Relaxed structures: amorphous Hf44Ti37La19 oxide

A learned potential made each cell by melting and quenching, and DFT then relaxed it at 0 K.

A cell of the glass, with its volume free (Hf15La6O65Ti13), relaxed in r2SCAN+rVV10:
99
Lattice="10.8441 0 0 0 10.8441 0 0 0 10.8441" pbc="T T T"
O 9.174 4.91 0.273
O 6.283 7.847 0.31
O 1.795 0.945 0.482
Hf 7.965 6.599 0.539
O 1.141 6.993 0.586
O 7.075 0.503 0.726
Hf 10.729 0.477 0.802
Ti 6.024 9.947 0.78
O 4.639 0.314 1.103
O 7.547 3.093 1.1
O 3.476 5.881 1.238
O 0.874 4.379 1.268
Hf 5.724 2.086 1.393
O 10.119 2.32 1.392
Hf 10.532 8.319 1.374
O 3.685 8.504 1.383
Hf 2.812 10.322 1.511
O 8.637 7.898 1.964
O 0.949 9.79 2.043
O 7.013 5.641 2.089
O 9.42 10.341 2.113
O 3.702 2.552 2.207
Hf 1.77 5.875 2.355
O 6.384 9.225 2.452
Ti 7.823 4.121 2.668
La 5.135 7.132 2.709
Ti 0.107 3.373 2.803
O 9.569 4.587 2.958
O 0.319 7.151 2.962
O 1.156 1.791 3.123
O 6.274 3.009 3.124
Ti 8.189 9.461 3.145
O 3.024 0.045 3.462
Ti 2.945 1.948 3.725
O 1.61 4.376 3.761
O 2.965 6.643 3.849
O 7.427 0.112 4.044
O 9.734 2.359 4.207
O 5.115 5.087 4.291
O 4.876 1.483 4.37
O 9.389 8.999 4.452
La 10.742 0.208 4.561
O 7.663 4.139 4.66
O 6.432 7.469 4.718
Ti 5.676 3.252 4.911
Ti 3.38 5.248 4.959
O 4.677 9.553 4.989
Ti 6.079 0.352 5.186
O 1.538 9.274 5.183
O 3.647 3.305 5.34
La 0.104 7.322 5.275
O 2.129 1.151 5.507
Ti 2.952 10.324 5.489
Ti 8.724 2.521 5.681
Hf 7.08 5.832 5.668
O 6.82 1.951 5.92
O 8.927 6.448 6.237
Ti 5.704 8.525 6.158
O 3.883 6.303 6.32
O 9.303 0.96 6.428
O 6.785 9.919 6.499
O 6.08 4.339 6.594
O 1.357 5.298 6.703
O 4.33 0.549 6.812
O 9.477 3.734 6.818
Hf 3.051 2.226 7.15
O 6.659 7.114 7.264
O 1.176 2.641 7.546
O 10.378 8.493 7.563
O 2.162 10.209 7.552
Ti 0.139 4.1 7.716
O 4.639 8.687 7.69
Hf 2.865 5.797 7.988
O 3.7 3.94 8.114
Hf 8.907 7.193 8.153
La 8.069 0.265 8.404
O 10.338 5.8 8.58
O 1.968 7.483 8.746
Hf 3.917 10.455 8.669
Hf 0.992 9.163 8.774
La 5.993 4.203 8.913
O 7.918 8.795 8.909
O 3.412 1.491 9.036
O 7.636 2.555 9.105
Hf 6.038 7.924 9.1
O 7.39 6.188 9.434
O 4.44 6.516 9.364
O 10.724 3.632 9.599
O 5.657 9.946 9.659
O 1.914 5.201 9.756
O 9.665 0.997 9.999
O 2.79 9.444 10.109
Ti 0.012 5.511 10.379
Hf 9.035 2.878 10.524
O 9.719 7.233 10.514
O 0.001 9.566 10.487
La 2.665 3.11 10.71
Hf 3.02 7.29 10.662
O 5.031 3.153 10.769

A cell of the glass, with its volume free (Hf15La6O63Ti12), relaxed in r2SCAN+rVV10:
96
Lattice="10.668 0 0 0 10.668 0 0 0 10.668" pbc="T T T"
O 1.417 1.774 0.021
O 2.942 7.635 0.17
O 8.178 2.357 0.329
La 5.814 2.04 0.355
Hf 3.887 5.844 0.705
Hf 10.34 9.54 0.651
O 3.39 10.449 0.843
O 10.567 7.226 0.899
O 7.551 5.345 1.202
O 8.471 8.74 1.233
Ti 8.672 6.865 1.329
O 2.038 5.525 1.483
O 10.273 2.911 1.653
Hf 6.725 9.523 1.822
O 9.842 0.367 1.91
O 4.099 2.708 1.882
O 4.799 8.792 2.022
O 6.944 0.738 2.073
La 1.818 3.08 2.248
O 0.936 9.113 2.289
Hf 8.484 2.167 2.371
O 6.551 3.201 2.468
O 4.837 5.751 2.551
Hf 0.997 6.793 2.678
Hf 2.891 9.701 2.73
O 6.928 7.249 2.866
O 9.489 6.561 3.036
O 1.949 0.76 3.085
Hf 7 5.047 3.247
O 2.793 7.62 3.185
Ti 4.837 3.001 3.542
O 8.716 3.897 3.498
O 0.88 4.883 3.632
Hf 0.141 0.07 3.742
Hf 4.807 7.468 3.772
O 6.897 9.573 3.941
O 9.145 1.263 4.17
O 3.191 3.395 4.232
O 9.649 9.123 4.258
O 4.214 9.565 4.413
O 5.253 1.533 4.597
Hf 8.012 7.9 4.557
O 5.766 4.274 4.686
Hf 9.832 5.017 4.7
O 8.008 5.868 4.982
O 0.501 6.862 5.022
O 1.394 9.535 4.993
Ti 5.811 10.567 5.101
O 3.868 6.687 5.418
O 0.573 1.55 5.454
O 6.102 7.665 5.487
La 2.398 4.95 5.609
Ti 0.075 8.461 5.789
O 7.367 0.751 6.021
Ti 9.062 1.327 6.014
O 8.522 3.126 6.266
O 0.183 4.261 6.303
O 8.918 8.051 6.351
La 6.28 2.905 6.725
La 3.097 9.294 6.728
O 5.127 10.459 6.808
Ti 5.187 6.571 6.893
O 9.91 10.469 6.885
Ti 1.091 2.079 7.072
O 2.483 3.268 7.404
O 4.699 4.716 7.454
O 0.972 8.474 7.474
Hf 9.424 4.242 7.9
O 9.785 6.182 7.894
O 4.126 7.494 7.875
O 1.751 0.549 7.981
O 10.212 2.234 8.042
O 6.711 6.588 8.072
Hf 8.389 7.752 8.255
O 7.302 9.408 8.259
Ti 0.089 10.101 8.473
O 7.535 4.143 8.638
Ti 5.908 10.409 8.61
O 6.315 1.459 8.676
Ti 3.651 3.833 8.822
O 4.004 9.867 9.098
O 9.9 8.621 9.352
O 3.755 2.112 9.5
La 0.813 6.578 9.52
O 2.702 5.085 9.642
O 10.407 4.237 9.656
O 9.854 0.354 9.849
Hf 6.757 5.55 9.887
Ti 2.566 0.572 9.993
O 8.373 6.765 10.103
O 1.348 9.762 10.053
O 5.073 4.414 10.321
Hf 10.089 2.355 10.396
O 5.405 7.102 10.586
Ti 4.333 8.776 10.619
O 6.011 9.977 10.605

A cell of the glass, with its volume free (Hf15La8O68Ti13), relaxed in r2SCAN+rVV10:
104
Lattice="11.1046 0 0 0 11.1046 0 0 0 11.1046" pbc="T T T"
O 4.431 8.472 0.038
O 0.618 0.735 0.113
Ti 8.721 4.515 0.222
O 1.383 3.205 0.303
La 4.855 3.676 0.267
Hf 1.012 5.178 0.413
O 6.015 11.014 0.604
O 3.374 1.38 0.651
O 1.925 9.665 0.707
O 8.862 2.004 0.878
O 8.889 10.344 0.992
O 10.356 4.221 1.058
O 7.128 4.522 1.095
O 7.183 7.949 1.072
Hf 10.799 2.217 1.173
O 5.02 5.943 1.164
Ti 3.463 6.842 1.176
Hf 5.62 9.307 1.595
O 2.593 5.24 1.818
O 0.405 6.479 1.774
Hf 0.565 8.531 1.845
Hf 2.243 0.212 1.864
Hf 6.815 6.257 2.146
O 9.594 8.366 2.148
O 4.015 10.2 2.428
O 4.938 3.24 2.614
O 2.585 7.74 2.583
O 0.613 1.606 2.744
Ti 8.621 9.905 2.86
O 6.89 10.369 2.871
O 0.881 10.137 3.005
O 8.642 5.887 3.064
O 5.627 7.791 3.053
La 5.094 1 3.631
Hf 1.56 6.068 3.576
O 2.686 0.623 3.861
Ti 9.556 7.214 3.918
O 0.208 7.72 3.884
O 9.567 10.974 3.983
O 8.897 2.501 4.142
Ti 4.858 4.268 4.084
O 6.294 5.509 4.11
O 0.273 4.721 4.321
O 8.229 8.507 4.311
O 3.205 5.012 4.461
Hf 0.693 0.543 4.561
La 3.06 9.21 4.663
Hf 6.301 7.829 5.036
O 6.87 0.731 5.22
Ti 8.634 1.18 5.237
O 5.123 2.889 5.152
La 8.433 4.467 5.151
O 5.476 9.582 5.19
O 1.974 7.032 5.373
O 4.447 7.304 5.596
O 1.37 2.199 5.696
O 9.469 6.579 5.66
O 1.137 10.042 5.691
Ti 0.728 3.884 5.896
O 4.075 0.423 6.131
O 10.29 0.647 6.152
Ti 3.25 6.085 6.229
La 10.332 9.173 6.632
O 4.778 4.9 6.749
Hf 5.856 10.917 6.703
O 8.378 2.146 6.905
O 10.316 3.844 6.851
O 2.032 4.64 6.912
O 6.86 7.186 6.912
La 3.594 2.56 6.968
O 7.653 9.801 7.123
O 7.514 4.627 7.386
O 0.337 7.469 7.805
O 5.777 1.472 7.939
Ti 5.993 5.598 7.873
Hf 10.145 1.47 7.988
O 3.346 6.787 8.102
La 9.67 5.742 8.294
Ti 7.198 8.6 8.4
O 5.127 9.552 8.389
Hf 7.229 2.825 8.613
O 10.734 10.655 8.554
O 0.631 2.345 8.803
Ti 1.65 6.966 8.892
O 8.818 7.893 8.861
O 8.584 1.214 9.233
O 5.861 4.353 9.229
O 5.819 7.145 9.164
O 2.401 0.294 9.339
Ti 4.287 8.149 9.297
O 2.3 8.696 9.287
O 3.475 2.725 9.424
O 8.788 3.852 9.627
O 0.525 5.595 9.605
La 4.646 0.436 9.935
Ti 1.914 2.001 10.036
O 7.526 9.676 9.97
Hf 0.974 10.102 10.012
O 6.435 2.095 10.444
O 2.554 6.51 10.731
O 8.954 6.263 10.937
O 10.863 8.652 10.924
Hf 7.832 0.598 11.003
Hf 8.835 8.398 11.023

A cell of the glass, with its volume free (Hf15La6O65Ti13), relaxed in r2SCAN+rVV10:
99
Lattice="11.0141 0 0 0 11.0141 0 0 0 11.0141" pbc="T T T"
O 4.32 4.21 0.067
O 2.619 1.596 0.198
O 10.949 3.903 0.176
O 8.997 5.986 0.226
O 8.969 2.349 0.724
O 10 9.754 0.673
Ti 9.092 0.387 0.918
O 0.1 1.216 1.021
Hf 9.425 7.734 0.988
Ti 7.337 3.321 1.115
Ti 3.256 8.799 1.129
O 3.465 7.04 1.156
O 4.914 9.597 1.198
Hf 3.948 2.644 1.348
O 1.538 9.921 1.353
O 5.929 2.263 1.477
O 7.626 8.649 1.455
Hf 4.886 5.721 1.612
O 6.751 4.947 1.708
Ti 1.745 0.793 2.049
Hf 10.582 3.094 2.07
O 0.121 7.576 2.256
O 3.636 0.88 2.426
O 8.465 0.356 2.527
O 1.662 2.636 2.455
O 3.912 4.218 2.611
O 8.555 3.693 2.689
O 8.779 6.851 2.912
O 0.321 4.787 3.002
O 3.034 8.97 3.029
O 5.677 6.302 3.451
Hf 4.58 10.344 3.451
Hf 7.501 5.272 3.641
Ti 10.442 6.281 3.568
Hf 1.05 8.96 3.603
O 1.319 0.135 3.724
O 10.231 9.779 3.716
O 10.249 2.034 3.81
La 7.898 9.359 3.825
O 6.299 0.12 4.101
O 5.572 8.723 4.149
La 7.643 1.947 4.343
La 2.302 4.1 4.3
Ti 10.489 0.428 4.577
O 6.447 3.849 4.628
O 9.437 5.241 4.819
O 2.569 6.521 4.843
O 0.069 7.476 4.797
O 3.82 10.846 5.178
Hf 5.621 7.173 5.38
O 8.83 0.216 5.452
O 7.298 6.099 5.606
O 1.318 9.41 5.671
O 2.687 2.258 5.825
O 4.601 5.323 6.047
O 0.239 0.773 6.208
Hf 2.225 0.227 6.328
O 7.006 8.637 6.319
O 6.224 1.911 6.545
Ti 3.027 6.337 6.505
Ti 8.916 5.461 6.641
Ti 0.274 8.028 6.601
Hf 6.108 3.905 6.695
O 8.182 3.825 6.825
O 1.959 4.809 6.826
O 4.303 7.821 6.781
La 5.67 10.714 6.766
O 10.62 6.352 7.045
O 9.861 9.022 7.342
Hf 2.708 3.141 7.653
O 1.76 7.621 7.653
O 3.375 10.261 7.689
La 9.562 0.5 7.782
O 8.195 6.765 7.842
Ti 8.089 8.629 7.844
O 1.944 1.35 8.202
O 4.541 3.525 8.228
O 7.618 10.366 8.201
O 6.288 5.216 8.372
Hf 3.589 8.529 8.626
O 9.516 4.918 8.883
O 3.505 6.273 8.911
O 10.12 2.199 9.249
La 0.767 5.844 9.169
O 1.662 3.648 9.297
O 5.329 9.079 9.326
Ti 4.784 5.118 9.468
O 0.332 10.815 9.544
Hf 7.683 6.044 9.707
O 7.902 8.155 9.868
Hf 1.05 1.814 9.99
Ti 9.459 3.618 10.151
O 2.5 8.885 10.331
O 7.548 3.916 10.376
O 10.956 7.79 10.396
O 5.807 6.269 10.668
Ti 0.618 9.464 10.699
O 7.629 0.067 10.873
Hf 6.604 9.412 10.896

A cell of the glass, with its volume free (Hf15La6O63Ti12), relaxed in r2SCAN+rVV10:
96
Lattice="10.7745 0 0 0 10.7745 0 0 0 10.7745" pbc="T T T"
O 6.481 5.162 0.044
La 8.903 5.254 0.039
Hf 3.436 0.181 0.085
Hf 5.347 3.376 0.238
O 0.608 3.941 0.321
O 7.124 2.287 0.375
O 0.496 1.333 0.583
O 8.979 9.456 0.674
O 3.483 3.786 1.289
O 6.627 7.861 1.257
O 2.112 6.046 1.374
Ti 10.463 2.756 1.503
O 2.358 9.84 1.504
O 4.038 1.039 1.959
O 9.116 1.293 1.979
O 8.844 6.334 1.987
O 0.19 8.112 2.063
Ti 7.607 2.363 2.16
O 6.078 3.604 2.22
O 8.978 3.767 2.222
La 0.011 10.438 2.384
La 7.352 9.89 2.744
La 6.57 5.97 2.807
O 0.641 3.181 2.911
Hf 2.262 4.767 3.03
O 6.508 1.289 3.146
Ti 9.999 7.089 3.146
Hf 3.466 10.307 3.248
O 5.226 9.233 3.373
Hf 4.742 2.532 3.503
O 4.389 4.772 3.574
O 0.239 5.543 3.672
O 8.526 8.104 3.804
O 1.619 0.245 3.915
O 2.78 3.013 4.067
Hf 9.856 3.95 4.331
O 7.926 5.004 4.421
O 9.178 10.734 4.354
O 4.021 0.926 4.61
O 2.633 5.918 4.635
O 8.439 2.535 4.828
O 0.099 8.044 4.775
O 3.231 8.766 4.764
O 5.431 6.767 4.884
Ti 2.013 1.612 5.041
Ti 5.162 8.516 5.146
O 0.275 2.412 5.325
O 5.552 3.339 5.27
Ti 4.393 5.152 5.454
Hf 1.836 7.538 5.543
Hf 9.212 9.062 5.54
O 6.848 9.309 5.47
Hf 9.494 1.244 6.145
Hf 7.39 3.921 6.059
O 9.459 4.584 6.305
O 0.029 10.288 6.278
O 3.238 4.07 6.582
O 2.431 1.017 6.724
O 0.887 6.048 6.878
O 3.496 6.539 6.861
O 5.831 5.122 6.983
O 8.95 7.695 6.978
O 8.427 10.434 7.023
O 4.98 8.872 7.08
O 1.996 8.644 7.231
O 8.142 2.431 7.337
Ti 6.697 9.887 7.372
Hf 9.683 6.095 7.642
O 5.919 0.608 7.723
Ti 2.303 5.247 7.655
La 4.21 2.205 7.872
Hf 1.244 10.465 7.863
O 10.655 1.399 7.954
Hf 3.652 7.995 8.317
O 7.916 5.459 8.545
O 1.735 3.852 8.817
Ti 6.071 5.283 8.87
O 6.286 3.312 8.973
O 7.318 8.916 9.081
Ti 7.879 2.258 9.192
O 10.738 9.564 9.244
O 2.16 1.021 9.346
O 2.468 6.448 9.284
O 5.249 7.093 9.332
Hf 0.583 2.317 9.535
O 4.235 4.495 9.532
O 10.344 6.504 9.52
O 2.782 9.344 9.542
O 8.334 0.591 9.586
Ti 8.957 9.723 9.722
O 9.383 3.074 9.84
O 4.484 1.756 10.16
Ti 6.111 8.362 10.437
Hf 2.484 4.795 10.636
La 1.123 7.981 10.718
O 5.085 9.767 10.738

A cell of the glass, with its volume free (Hf15La6O65Ti13), relaxed in r2SCAN+rVV10:
99
Lattice="10.8057 0 0 0 10.8057 0 0 0 10.8057" pbc="T T T"
O 5.235 10.333 0.005
Hf 3.917 6.055 0.126
O 3.962 8.135 0.465
O 8.894 4.352 0.59
Ti 7.565 5.782 0.646
O 1.968 6.047 0.646
O 5.846 6.588 0.585
Ti 5.781 8.557 0.553
Ti 8.994 8.576 0.72
O 3.281 0.987 0.905
Hf 3.003 2.984 1.045
La 0.022 0.272 1.254
O 8.632 10.226 1.3
Ti 1.275 7.85 1.386
O 6.837 1.451 1.537
O 6.726 4.507 1.731
O 2.195 9.508 1.753
Hf 5.081 0.621 1.857
Hf 8.194 2.858 1.934
O 8.245 7.071 1.899
O 10.52 8.703 1.936
O 1.452 3.659 2.131
O 3.768 4.968 2.064
O 6.143 9.438 2.128
O 0.24 6.208 2.335
O 4.516 2.527 2.477
O 9.758 1.878 2.6
Ti 1.932 5.461 2.789
O 2.475 7.284 2.853
Hf 5.347 4.23 3.222
O 9.128 4.568 3.444
O 3.991 10.661 3.362
Ti 3.373 8.851 3.465
Hf 9.538 6.595 3.698
Ti 6.593 8.532 3.702
O 4.954 7.805 3.872
O 6.959 2.969 3.964
O 1.161 0.555 4.245
La 0.379 2.788 4.2
O 6.676 5.539 4.371
O 1.529 5.021 4.487
O 8.196 7.928 4.52
O 4.28 4.808 4.843
O 6.579 9.812 4.885
Ti 3.002 0.666 4.997
O 2.731 2.494 5.025
Ti 7.997 4.315 4.977
O 0.126 7.384 5.001
O 2.629 9.246 4.969
O 9.087 2.735 5.591
O 4.738 0.562 5.65
O 9.321 5.635 5.727
La 0.385 9.774 5.816
La 7.12 1.244 5.869
Hf 5.569 5.889 6.134
O 8.949 10.45 6.086
Hf 2.816 4.176 6.19
Ti 0.486 5.996 6.264
O 0.566 4.001 6.499
Hf 7.719 8.933 6.495
O 4.454 7.513 6.605
O 7.286 4.537 6.729
O 2.248 6.088 6.728
O 2.516 0.353 6.866
O 6.999 7.06 6.968
Ti 9.853 2.799 7.271
O 4.668 4.575 7.342
O 0.155 1.43 7.484
Hf 4.536 0.014 7.57
O 5.673 1.757 7.616
O 1.334 8.5 7.588
O 9.117 8.129 7.729
O 6.513 10.066 7.655
Hf 8.541 6.011 7.77
Ti 3.111 7.647 7.756
O 2.766 3.125 7.899
O 10.684 6.266 8.042
O 8.363 2.006 8.174
O 9.574 4.15 8.565
Hf 1.785 1.526 8.679
Hf 4.716 3.09 8.702
O 3.705 9.254 8.676
Hf 10.751 8.208 9.046
O 3.49 6.489 9.074
O 3.771 1.11 9.153
Ti 8.159 3.313 9.627
O 7.628 5.482 9.552
La 7.586 0.21 9.928
O 6.44 2.94 9.852
O 1.357 0.074 9.975
O 9.726 9.671 9.999
O 1.493 2.777 10.341
O 4.012 4.02 10.44
O 1.512 8.381 10.4
O 7.342 8.531 10.438
La 0.219 4.842 10.519
O 9.956 7.055 10.544
Hf 3.045 9.941 10.547
O 8.89 2.029 10.783
